Computed properties of SrFeRhAs2 (F222)

SrFeRhAs2 was derived from SrFeRhAs2 (I-4m2; itself a constructed crystal) by rearranging the Fe and Rh atoms into a pattern of space group F222.

Method
We optimised the atoms and lattice with plane-wave r2SCAN in our DFT code, keeping the symmetry. We then ran the hybrid HSE06 (our DFT code) on the result. For comparison we relaxed it with PBEsol (our DFT code) and the machine-learned potential PET-OMat-S.

Computing times, on virtual CPUs of a shared AMD EPYC server
Method | k-points | One run
r2SCAN (our DFT code) | 7×7×7 | 4.5 min on 2 CPUs
r2SCAN (VASP) | 7×7×7 | not given
PBEsol (our DFT code) | 7×7×7 | 2.5 min on 2 CPUs
r2SCAN-L (VASP) | 7×7×7 | not given
r2SCAN (our DFT code, second run) | 7×7×7 | 2.8 min on 2 CPUs
HSE06 (our DFT code) | 7×7×7 | 2.9 min on 16 CPUs
HISS (our DFT code) | 7×7×7 | 3.2 min on 16 CPUs
PET-OMat-S | n/a | under 1 s on 1 CPU
PBEsol+DMFT (w2dynamics) | 8×8×8 | not given
One run is the wall time to compute the 15-atom cell from scratch, at fixed geometry with those k-points, plus any analysis of its bands, orbitals and charges, which differs between methods. DMFT's k-points and times are for primitive cells, which can have fewer atoms, and one run covers its bands and all the iterations of its loop.

The properties listed below are for a state with no moment on Fe. HSE06 tends to make a metal's bands too wide and its moments too large, so a GGA is often nearer to measurement. The density of states is a broadened average over interpolated bands, and can be 20% or more from the value at the Fermi level itself. The k-mesh alone can make changes of about 3% in the density of states, so its trend here is hardly resolved.

Structure
The crystal is orthorhombic, F222 (No. 22), with a = 5.653 Å, b = 11.951 Å, c = 16.921 Å. Its sites are Fe 8h (1/4, 1/4, 0.0818), 4c (1/4, 1/4, 1/4); Rh 4d (1/4, 1/4, 3/4), 8h (1/4, 1/4, 0.5843); As 8f (0, 0.3573, 0), 16k (0.025, 0.1440, 0.1664); Sr 8g (0, 0, 0.3329), 4a (0, 0, 0).

Stability
At 0 K, PET-OMat-S finds no imaginary vibration in a supercell of 60 atoms.

Properties
Property | r2SCAN | HSE06 | PBEsol | PET-OMat-S
Formation energy (eV/atom) | −0.682 | n/a | −0.719 | −0.682
Volume per atom (Å³) | 19.05 | n/a | 18.44 | 19.41
Bulk modulus (GPa) | n/a | n/a | n/a | 70
Density of states within 0.4 eV of E_F (states/eV per atom) | 0.44 | 0.29 | 0.52 | n/a

It has no band gap in r2SCAN. It has none in HSE06 or HISS either. Dynamical mean-field theory (PBEsol+DMFT in w2dynamics; U = 6.6 eV and J = 0.82 eV on Fe d; U = 4.5 eV and J = 0.67 eV on Rh d; a static U of 2 eV on As p) describes the paramagnet at 600 K. Such results depend on U and J, and some true Mott insulators stay metals. The paramagnet is a Fermi liquid. It has a mass enhancement of 1.3 and no large unscreened d moment.